Relaxed structures from a DFT study of the reaction SiH2Cl* → SiH2* + Cl* (decomposition of an adsorbed fragment; the group's Cl moves to a surface Si atom that is three or more bonds from its site, and its Si atom bonds to a surface Si atom that is two bonds from its site) at the two atoms of one dimer (Si-SiH2Cl and Si-Cl) on otherwise clean Si(001)-2×1, with one Ge atom in the nearest like top site that isn't bonded to the site

They can include metastable forms and reference structures, such as a clean host or a free molecule. Learned potentials proposed many of the starting structures, and made any amorphous part.

A slab (Cl2GeH34Si112), relaxed in r2SCAN+rVV10 with the first 64 atoms held:
149
Lattice="15.3748 0 0 0 15.3748 0 0 0 25" pbc="T T F"
H 1.922 0.789 6
H 5.766 0.789 6
H 9.609 0.789 6
H 13.453 0.789 6
H 1.922 3.055 6
H 5.766 3.055 6
H 9.609 3.055 6
H 13.453 3.055 6
H 1.922 4.633 6
H 5.766 4.633 6
H 9.609 4.633 6
H 13.453 4.633 6
H 1.922 6.899 6
H 5.766 6.899 6
H 9.609 6.899 6
H 13.453 6.899 6
H 1.922 8.476 6
H 5.766 8.476 6
H 9.609 8.476 6
H 13.453 8.476 6
H 1.922 10.742 6
H 5.766 10.742 6
H 9.609 10.742 6
H 13.453 10.742 6
H 1.922 12.32 6
H 5.766 12.32 6
H 9.609 12.32 6
H 13.453 12.32 6
H 1.922 14.586 6
H 5.766 14.586 6
H 9.609 14.586 6
H 13.453 14.586 6
Si 1.922 1.922 6.968
Si 5.766 1.922 6.968
Si 9.609 1.922 6.968
Si 13.453 1.922 6.968
Si 1.922 5.766 6.968
Si 5.766 5.766 6.968
Si 9.609 5.766 6.968
Si 13.453 5.766 6.968
Si 1.922 9.609 6.968
Si 5.766 9.609 6.968
Si 9.609 9.609 6.968
Si 13.453 9.609 6.968
Si 1.922 13.453 6.968
Si 5.766 13.453 6.968
Si 9.609 13.453 6.968
Si 13.453 13.453 6.968
Si 0 1.922 8.327
Si 3.844 1.922 8.327
Si 7.687 1.922 8.327
Si 11.531 1.922 8.327
Si 0 5.766 8.327
Si 3.844 5.766 8.327
Si 7.687 5.766 8.327
Si 11.531 5.766 8.327
Si 0 9.609 8.327
Si 3.844 9.609 8.327
Si 7.687 9.609 8.327
Si 11.531 9.609 8.327
Si 0 13.453 8.327
Si 3.844 13.453 8.327
Si 7.687 13.453 8.327
Si 11.531 13.453 8.327
Si 3.908 -0.001 9.685
Si 15.35 0.001 9.688
Si 3.867 3.847 9.699
Si 7.629 3.848 9.698
Si 11.526 3.848 9.707
Si 15.307 3.844 9.683
Si 3.894 7.679 9.667
Si 7.658 7.682 9.672
Si 11.599 7.674 9.67
Si 15.365 7.684 9.678
Si 3.857 11.538 9.671
Si 7.628 11.536 9.671
Si 11.578 11.546 9.661
Si 15.329 11.538 9.67
Si 7.682 15.363 9.711
Si 11.567 15.366 9.712
Si 1.948 0.009 10.939
Si 1.886 3.845 10.942
Si 9.635 7.605 10.903
Si 1.952 7.683 10.941
Si 1.9 11.533 10.939
Si 9.61 11.554 10.888
Si 9.563 3.854 11.001
Si 9.627 15.354 11.037
Si 13.422 3.848 11.143
Si 5.769 7.657 11.111
Si 13.488 7.672 11.12
Si 5.73 11.549 11.115
Si 13.45 11.553 11.117
Si 5.793 0.009 11.152
Si 13.472 0.02 11.151
Si 5.747 3.857 11.168
Si 9.666 9.586 12.073
Si 1.913 1.925 12.275
Si 9.59 1.926 12.336
Si 1.912 5.766 12.275
Si 1.938 9.61 12.262
Si 1.917 13.458 12.258
Si 9.543 5.78 12.356
Si 9.571 13.364 12.371
Si 5.72 9.602 12.451
Si 13.524 9.618 12.477
Si 13.475 13.463 12.548
Si 5.771 1.926 12.569
Si 13.431 1.937 12.571
Si 5.788 5.784 12.592
Si 13.44 5.772 12.553
Si 5.738 13.451 12.556
Si 7.835 9.599 13.458
Si 11.465 9.592 13.613
Si 3.733 1.823 13.803
Si 0.093 2.039 13.812
Si 11.397 1.953 13.82
Si 0.092 5.657 13.81
Si 11.402 5.776 13.794
Si 3.735 5.877 13.798
Si 3.753 9.501 13.8
Si 0.128 9.717 13.794
Si 0.12 13.351 13.805
Si 3.717 13.571 13.804
Si 7.766 2.078 13.869
Si 7.777 5.751 13.935
Si 7.712 13.365 13.899
Si 11.481 13.598 13.869
Si 0.987 0.015 14.542
Si 2.849 3.852 14.54
Si 0.99 7.681 14.537
Si 2.857 11.529 14.527
Si 10.666 11.555 14.537
Si 8.633 0.042 14.571
Si 10.769 7.761 14.916
Si 8.372 7.87 14.947
Si 10.747 3.878 15.04
Si 8.352 11.325 14.98
Si 10.869 0.073 15.174
Si 3.211 0.011 15.267
Si 0.626 3.848 15.269
Si 3.216 7.689 15.26
Si 0.634 11.529 15.261
Ge 8.269 3.885 15.475
H 6.237 9.635 16.507
Si 7.728 9.568 16.516
Cl 11.555 7.923 16.837
Cl 11.762 3.875 16.867
H 8.201 9.6 17.927

A slab (Cl2GeH34Si112), relaxed in r2SCAN+rVV10 with the first 64 atoms held:
149
Lattice="15.3748 0 0 0 15.3748 0 0 0 25" pbc="T T F"
H 1.922 0.789 6
H 5.766 0.789 6
H 9.609 0.789 6
H 13.453 0.789 6
H 1.922 3.055 6
H 5.766 3.055 6
H 9.609 3.055 6
H 13.453 3.055 6
H 1.922 4.633 6
H 5.766 4.633 6
H 9.609 4.633 6
H 13.453 4.633 6
H 1.922 6.899 6
H 5.766 6.899 6
H 9.609 6.899 6
H 13.453 6.899 6
H 1.922 8.476 6
H 5.766 8.476 6
H 9.609 8.476 6
H 13.453 8.476 6
H 1.922 10.742 6
H 5.766 10.742 6
H 9.609 10.742 6
H 13.453 10.742 6
H 1.922 12.32 6
H 5.766 12.32 6
H 9.609 12.32 6
H 13.453 12.32 6
H 1.922 14.586 6
H 5.766 14.586 6
H 9.609 14.586 6
H 13.453 14.586 6
Si 1.922 1.922 6.968
Si 5.766 1.922 6.968
Si 9.609 1.922 6.968
Si 13.453 1.922 6.968
Si 1.922 5.766 6.968
Si 5.766 5.766 6.968
Si 9.609 5.766 6.968
Si 13.453 5.766 6.968
Si 1.922 9.609 6.968
Si 5.766 9.609 6.968
Si 9.609 9.609 6.968
Si 13.453 9.609 6.968
Si 1.922 13.453 6.968
Si 5.766 13.453 6.968
Si 9.609 13.453 6.968
Si 13.453 13.453 6.968
Si 0 1.922 8.327
Si 3.844 1.922 8.327
Si 7.687 1.922 8.327
Si 11.531 1.922 8.327
Si 0 5.766 8.327
Si 3.844 5.766 8.327
Si 7.687 5.766 8.327
Si 11.531 5.766 8.327
Si 0 9.609 8.327
Si 3.844 9.609 8.327
Si 7.687 9.609 8.327
Si 11.531 9.609 8.327
Si 0 13.453 8.327
Si 3.844 13.453 8.327
Si 7.687 13.453 8.327
Si 11.531 13.453 8.327
Si 3.904 0 9.69
Si 7.673 0.004 9.7
Si 11.56 0.008 9.709
Si 15.347 -0.001 9.693
Si 3.861 3.84 9.682
Si 7.648 3.839 9.677
Si 11.572 3.828 9.664
Si 15.336 3.842 9.687
Si 3.887 7.696 9.669
Si 7.664 7.692 9.666
Si 11.598 7.7 9.662
Si 15.351 7.69 9.673
Si 3.867 11.525 9.698
Si 7.638 11.529 9.689
Si 11.526 11.525 9.695
Si 15.32 11.53 9.689
Si 1.946 -0.001 10.949
Si 9.621 3.809 10.919
Si 1.935 7.688 10.933
Si 9.641 7.72 10.897
Si 9.612 0.027 11.017
Si 1.909 3.845 10.975
Si 1.897 11.534 10.967
Si 9.57 11.502 10.994
Si 5.748 3.815 11.109
Si 13.443 3.821 11.12
Si 5.773 7.709 11.101
Si 13.477 7.691 11.122
Si 5.758 11.532 11.15
Si 13.416 11.541 11.127
Si 5.794 0 11.155
Si 13.462 0.001 11.153
Si 9.717 5.771 12.113
Si 1.924 1.916 12.286
Si 1.932 5.796 12.288
Si 1.898 9.586 12.275
Si 9.541 9.56 12.322
Si 9.582 13.445 12.298
Si 1.918 13.458 12.288
Si 9.588 1.971 12.366
Si 5.781 5.764 12.434
Si 13.467 5.753 12.489
Si 13.428 9.617 12.517
Si 5.764 1.926 12.569
Si 13.431 1.922 12.563
Si 5.812 9.604 12.553
Si 13.435 13.448 12.553
Si 5.765 13.45 12.567
Si 7.877 5.791 13.47
Si 11.453 5.731 13.694
Si 3.765 9.602 13.74
Si 3.74 1.797 13.813
Si 11.418 1.918 13.845
Si 0.095 2.01 13.793
Si 0.08 5.64 13.773
Si 3.807 5.783 13.751
Si 11.411 9.553 13.779
Si 0.06 9.724 13.781
Si 7.78 13.333 13.837
Si 0.088 13.36 13.802
Si 11.41 13.532 13.815
Si 3.739 13.578 13.82
Si 7.747 2.029 13.901
Si 7.786 9.594 13.917
Si 2.857 3.809 14.533
Si 2.82 11.575 14.53
Si 0.984 15.372 14.536
Si 0.739 7.681 14.6
Si 10.477 11.533 14.566
Si 8.651 15.363 14.588
Si 10.768 7.605 14.941
Si 3.09 7.693 14.929
Si 10.888 3.889 15
Si 8.364 7.512 14.98
Ge 8.458 4.072 15.055
Si 10.876 0.018 15.166
Si 0.636 3.835 15.223
Si 0.603 11.532 15.237
Si 3.206 0.002 15.285
Si 8.272 11.497 15.276
H 6.14 5.791 16.435
Si 7.627 5.838 16.537
Cl 11.553 7.581 16.87
Cl 3.637 7.724 16.929
H 8.01 5.868 17.976

A slab (Cl2GeH34Si112), relaxed in r2SCAN+rVV10 with the first 64 atoms held:
149
Lattice="15.3748 0 0 0 15.3748 0 0 0 25" pbc="T T F"
H 1.922 0.789 6
H 5.766 0.789 6
H 9.609 0.789 6
H 13.453 0.789 6
H 1.922 3.055 6
H 5.766 3.055 6
H 9.609 3.055 6
H 13.453 3.055 6
H 1.922 4.633 6
H 5.766 4.633 6
H 9.609 4.633 6
H 13.453 4.633 6
H 1.922 6.899 6
H 5.766 6.899 6
H 9.609 6.899 6
H 13.453 6.899 6
H 1.922 8.476 6
H 5.766 8.476 6
H 9.609 8.476 6
H 13.453 8.476 6
H 1.922 10.742 6
H 5.766 10.742 6
H 9.609 10.742 6
H 13.453 10.742 6
H 1.922 12.32 6
H 5.766 12.32 6
H 9.609 12.32 6
H 13.453 12.32 6
H 1.922 14.586 6
H 5.766 14.586 6
H 9.609 14.586 6
H 13.453 14.586 6
Si 1.922 1.922 6.968
Si 5.766 1.922 6.968
Si 9.609 1.922 6.968
Si 13.453 1.922 6.968
Si 1.922 5.766 6.968
Si 5.766 5.766 6.968
Si 9.609 5.766 6.968
Si 13.453 5.766 6.968
Si 1.922 9.609 6.968
Si 5.766 9.609 6.968
Si 9.609 9.609 6.968
Si 13.453 9.609 6.968
Si 1.922 13.453 6.968
Si 5.766 13.453 6.968
Si 9.609 13.453 6.968
Si 13.453 13.453 6.968
Si 0 1.922 8.327
Si 3.844 1.922 8.327
Si 7.687 1.922 8.327
Si 11.531 1.922 8.327
Si 0 5.766 8.327
Si 3.844 5.766 8.327
Si 7.687 5.766 8.327
Si 11.531 5.766 8.327
Si 0 9.609 8.327
Si 3.844 9.609 8.327
Si 7.687 9.609 8.327
Si 11.531 9.609 8.327
Si 0 13.453 8.327
Si 3.844 13.453 8.327
Si 7.687 13.453 8.327
Si 11.531 13.453 8.327
Si 3.907 0.001 9.687
Si 7.671 0.003 9.699
Si 11.564 0.008 9.706
Si 15.348 0 9.691
Si 3.86 3.837 9.679
Si 7.644 3.839 9.676
Si 11.576 3.829 9.667
Si 15.334 3.841 9.684
Si 3.886 7.696 9.669
Si 7.661 7.692 9.671
Si 11.602 7.699 9.664
Si 15.352 7.69 9.674
Si 3.866 11.529 9.695
Si 7.635 11.529 9.692
Si 11.531 11.524 9.7
Si 15.317 11.531 9.687
Si 1.949 -0.001 10.941
Si 9.617 3.809 10.912
Si 1.936 7.689 10.933
Si 9.643 7.718 10.897
Si 9.612 0.023 11.006
Si 1.909 3.849 10.963
Si 1.897 11.531 10.958
Si 9.569 11.502 10.993
Si 5.743 3.821 11.111
Si 13.447 3.83 11.128
Si 5.768 7.712 11.106
Si 13.479 7.693 11.126
Si 13.421 11.534 11.138
Si 5.793 0 11.157
Si 13.463 0.002 11.152
Si 5.752 11.531 11.153
Si 9.706 5.768 12.116
Si 1.92 1.916 12.275
Si 1.912 5.786 12.276
Si 1.876 9.595 12.267
Si 9.539 9.561 12.327
Si 9.587 13.445 12.297
Si 1.918 13.459 12.279
Si 9.589 1.965 12.351
Si 5.758 5.767 12.445
Si 13.497 5.76 12.505
Si 13.452 9.612 12.538
Si 5.756 1.929 12.571
Si 13.436 1.922 12.563
Si 5.789 9.605 12.563
Si 5.758 13.451 12.571
Si 13.438 13.45 12.558
Si 7.863 5.79 13.473
Si 11.459 5.757 13.685
Si 3.732 9.588 13.744
Si 3.728 1.8 13.819
Si 11.41 1.881 13.838
Si 0.098 2.017 13.801
Si 0.118 5.696 13.79
Si 3.773 5.802 13.762
Si 11.417 9.554 13.78
Si 0.094 9.677 13.801
Si 7.78 13.336 13.837
Si 0.093 13.356 13.808
Si 11.41 13.54 13.823
Si 3.729 13.575 13.826
Si 7.748 2.02 13.895
Si 7.774 9.598 13.916
Si 0.988 -0.001 14.547
Si 2.818 3.815 14.529
Si 2.794 11.57 14.536
Si 10.479 11.535 14.566
Si 8.674 15.36 14.588
Si 10.854 3.884 14.928
Si 10.756 7.613 14.945
Si 0.659 7.685 14.898
Si 8.355 7.515 14.979
Si 3.041 7.699 14.969
Ge 8.43 4.068 15.055
Si 10.893 0.01 15.215
Si 0.608 3.853 15.22
Si 0.584 11.522 15.234
Si 3.212 0.003 15.293
Si 8.274 11.501 15.271
H 6.146 5.781 16.461
Si 7.632 5.841 16.545
Cl 11.535 7.566 16.874
Cl 3.793 7.746 16.907
H 8.035 5.862 17.978

A slab (Cl2GeH34Si112), relaxed in r2SCAN+rVV10 with the first 64 atoms held:
149
Lattice="15.3748 0 0 0 15.3748 0 0 0 25" pbc="T T F"
H 1.922 0.789 6
H 5.766 0.789 6
H 9.609 0.789 6
H 13.453 0.789 6
H 1.922 3.055 6
H 5.766 3.055 6
H 9.609 3.055 6
H 13.453 3.055 6
H 1.922 4.633 6
H 5.766 4.633 6
H 9.609 4.633 6
H 13.453 4.633 6
H 1.922 6.899 6
H 5.766 6.899 6
H 9.609 6.899 6
H 13.453 6.899 6
H 1.922 8.476 6
H 5.766 8.476 6
H 9.609 8.476 6
H 13.453 8.476 6
H 1.922 10.742 6
H 5.766 10.742 6
H 9.609 10.742 6
H 13.453 10.742 6
H 1.922 12.32 6
H 5.766 12.32 6
H 9.609 12.32 6
H 13.453 12.32 6
H 1.922 14.586 6
H 5.766 14.586 6
H 9.609 14.586 6
H 13.453 14.586 6
Si 1.922 1.922 6.968
Si 5.766 1.922 6.968
Si 9.609 1.922 6.968
Si 13.453 1.922 6.968
Si 1.922 5.766 6.968
Si 5.766 5.766 6.968
Si 9.609 5.766 6.968
Si 13.453 5.766 6.968
Si 1.922 9.609 6.968
Si 5.766 9.609 6.968
Si 9.609 9.609 6.968
Si 13.453 9.609 6.968
Si 1.922 13.453 6.968
Si 5.766 13.453 6.968
Si 9.609 13.453 6.968
Si 13.453 13.453 6.968
Si 0 1.922 8.327
Si 3.844 1.922 8.327
Si 7.687 1.922 8.327
Si 11.531 1.922 8.327
Si 0 5.766 8.327
Si 3.844 5.766 8.327
Si 7.687 5.766 8.327
Si 11.531 5.766 8.327
Si 0 9.609 8.327
Si 3.844 9.609 8.327
Si 7.687 9.609 8.327
Si 11.531 9.609 8.327
Si 0 13.453 8.327
Si 3.844 13.453 8.327
Si 7.687 13.453 8.327
Si 11.531 13.453 8.327
Si 3.905 0.002 9.688
Si 7.67 0.002 9.695
Si 11.567 0.008 9.705
Si 15.345 0 9.69
Si 3.858 3.837 9.678
Si 7.635 3.843 9.678
Si 11.573 3.831 9.668
Si 15.323 3.84 9.677
Si 3.899 7.696 9.67
Si 7.667 7.69 9.675
Si 11.607 7.699 9.667
Si 15.366 7.69 9.682
Si 3.867 11.528 9.695
Si 7.628 11.527 9.695
Si 11.528 11.524 9.702
Si 15.309 11.532 9.682
Si 1.945 0 10.94
Si 1.897 3.843 10.943
Si 9.61 3.813 10.907
Si 1.956 7.69 10.942
Si 9.65 7.713 10.902
Si 1.889 11.533 10.941
Si 9.611 0.021 10.998
Si 9.565 11.505 10.993
Si 5.737 3.83 11.12
Si 13.443 3.832 11.131
Si 5.777 7.71 11.116
Si 13.489 7.693 11.128
Si 13.42 11.537 11.14
Si 5.794 0 11.153
Si 13.465 0.004 11.155
Si 5.746 11.521 11.164
Si 9.71 5.764 12.129
Si 1.91 1.92 12.269
Si 9.582 1.962 12.332
Si 1.943 5.767 12.269
Si 1.914 9.612 12.27
Si 9.539 9.562 12.323
Si 9.591 13.448 12.298
Si 1.915 13.454 12.268
Si 5.744 5.773 12.468
Si 13.502 5.764 12.513
Si 13.46 9.612 12.54
Si 5.754 1.929 12.565
Si 13.435 1.925 12.567
Si 5.772 9.595 12.585
Si 5.761 13.453 12.565
Si 13.44 13.452 12.564
Si 7.861 5.788 13.481
Si 11.463 5.763 13.704
Si 3.723 1.811 13.801
Si 11.393 1.876 13.82
Si 0.097 2.033 13.809
Si 0.127 5.658 13.797
Si 3.764 5.876 13.801
Si 3.728 9.501 13.803
Si 11.417 9.564 13.771
Si 0.103 9.719 13.812
Si 0.102 13.348 13.806
Si 7.78 13.342 13.835
Si 3.727 13.562 13.807
Si 11.411 13.555 13.831
Si 7.746 2.021 13.889
Si 7.774 9.597 13.915
Si 0.984 0.004 14.542
Si 2.862 3.85 14.53
Si 0.994 7.689 14.539
Si 2.85 11.53 14.544
Si 10.481 11.544 14.566
Si 8.683 15.365 14.589
Si 10.859 3.872 14.954
Si 8.367 7.517 14.983
Si 10.765 7.631 14.953
Ge 8.422 4.066 15.055
Si 10.901 0.024 15.236
Si 3.208 0.001 15.268
Si 0.64 3.849 15.261
Si 3.221 7.687 15.261
Si 0.626 11.535 15.266
Si 8.275 11.504 15.265
H 6.171 5.812 16.511
Si 7.661 5.847 16.56
Cl 11.657 3.904 16.87
Cl 11.549 7.659 16.878
H 8.098 5.862 17.984

A slab (Cl2GeH34Si112), relaxed in r2SCAN+rVV10 with the first 64 atoms held:
149
Lattice="15.3748 0 0 0 15.3748 0 0 0 25" pbc="T T F"
H 1.922 0.789 6
H 5.766 0.789 6
H 9.609 0.789 6
H 13.453 0.789 6
H 1.922 3.055 6
H 5.766 3.055 6
H 9.609 3.055 6
H 13.453 3.055 6
H 1.922 4.633 6
H 5.766 4.633 6
H 9.609 4.633 6
H 13.453 4.633 6
H 1.922 6.899 6
H 5.766 6.899 6
H 9.609 6.899 6
H 13.453 6.899 6
H 1.922 8.476 6
H 5.766 8.476 6
H 9.609 8.476 6
H 13.453 8.476 6
H 1.922 10.742 6
H 5.766 10.742 6
H 9.609 10.742 6
H 13.453 10.742 6
H 1.922 12.32 6
H 5.766 12.32 6
H 9.609 12.32 6
H 13.453 12.32 6
H 1.922 14.586 6
H 5.766 14.586 6
H 9.609 14.586 6
H 13.453 14.586 6
Si 1.922 1.922 6.968
Si 5.766 1.922 6.968
Si 9.609 1.922 6.968
Si 13.453 1.922 6.968
Si 1.922 5.766 6.968
Si 5.766 5.766 6.968
Si 9.609 5.766 6.968
Si 13.453 5.766 6.968
Si 1.922 9.609 6.968
Si 5.766 9.609 6.968
Si 9.609 9.609 6.968
Si 13.453 9.609 6.968
Si 1.922 13.453 6.968
Si 5.766 13.453 6.968
Si 9.609 13.453 6.968
Si 13.453 13.453 6.968
Si 0 1.922 8.327
Si 3.844 1.922 8.327
Si 7.687 1.922 8.327
Si 11.531 1.922 8.327
Si 0 5.766 8.327
Si 3.844 5.766 8.327
Si 7.687 5.766 8.327
Si 11.531 5.766 8.327
Si 0 9.609 8.327
Si 3.844 9.609 8.327
Si 7.687 9.609 8.327
Si 11.531 9.609 8.327
Si 0 13.453 8.327
Si 3.844 13.453 8.327
Si 7.687 13.453 8.327
Si 11.531 13.453 8.327
Si 7.672 0 9.699
Si 15.346 -0.001 9.69
Si 3.868 3.847 9.696
Si 7.626 3.847 9.694
Si 15.311 3.842 9.68
Si 11.528 3.851 9.702
Si 3.898 7.68 9.67
Si 7.666 7.683 9.677
Si 11.605 7.675 9.669
Si 15.366 7.686 9.681
Si 3.858 11.538 9.677
Si 7.634 11.532 9.676
Si 11.576 11.545 9.665
Si 15.324 11.535 9.676
Si 3.905 15.372 9.687
Si 11.564 15.368 9.709
Si 1.945 0 10.939
Si 1.889 3.843 10.941
Si 1.955 7.686 10.943
Si 9.648 7.654 10.909
Si 1.897 11.532 10.943
Si 9.612 11.564 10.9
Si 9.562 3.87 10.99
Si 9.611 15.364 11.01
Si 13.423 3.837 11.136
Si 5.775 7.664 11.115
Si 13.489 7.684 11.127
Si 5.735 11.545 11.118
Si 13.445 11.544 11.129
Si 5.747 3.854 11.168
Si 5.793 15.372 11.154
Si 13.465 15.369 11.153
Si 9.713 9.612 12.121
Si 1.916 1.921 12.267
Si 9.584 1.942 12.317
Si 1.912 5.764 12.27
Si 9.526 5.803 12.33
Si 1.943 9.609 12.27
Si 9.584 13.412 12.33
Si 1.911 13.454 12.269
Si 13.463 5.763 12.532
Si 5.743 9.604 12.464
Si 13.502 9.613 12.512
Si 5.762 1.918 12.563
Si 13.446 1.922 12.556
Si 5.774 5.783 12.587
Si 5.757 13.442 12.566
Si 13.436 13.447 12.568
Si 7.863 9.603 13.473
Si 11.462 9.61 13.699
Si 3.728 1.815 13.805
Si 11.426 1.83 13.834
Si 0.102 2.025 13.804
Si 7.768 2.025 13.85
Si 0.1 5.656 13.813
Si 11.422 5.795 13.759
Si 3.728 5.875 13.802
Si 3.764 9.501 13.801
Si 0.127 9.716 13.799
Si 0.098 13.339 13.81
Si 11.392 13.49 13.818
Si 3.724 13.564 13.801
Si 7.767 5.783 13.927
Si 7.748 13.329 13.895
Si 2.847 3.846 14.54
Si 0.994 7.685 14.539
Si 2.862 11.526 14.531
Si 0.985 15.369 14.541
Si 10.496 3.825 14.59
Si 8.674 15.373 14.575
Si 10.769 7.733 14.938
Si 10.823 11.496 14.946
Si 8.372 7.872 14.977
Si 8.426 11.301 14.996
Si 10.893 15.35 15.22
Si 3.209 0.001 15.266
Si 0.622 3.838 15.264
Si 3.22 7.689 15.261
Si 0.641 11.524 15.264
Ge 8.224 3.869 15.427
H 6.192 9.612 16.457
Si 7.683 9.591 16.518
Cl 11.577 7.699 16.854
Cl 11.592 11.463 16.876
H 8.105 9.59 17.947
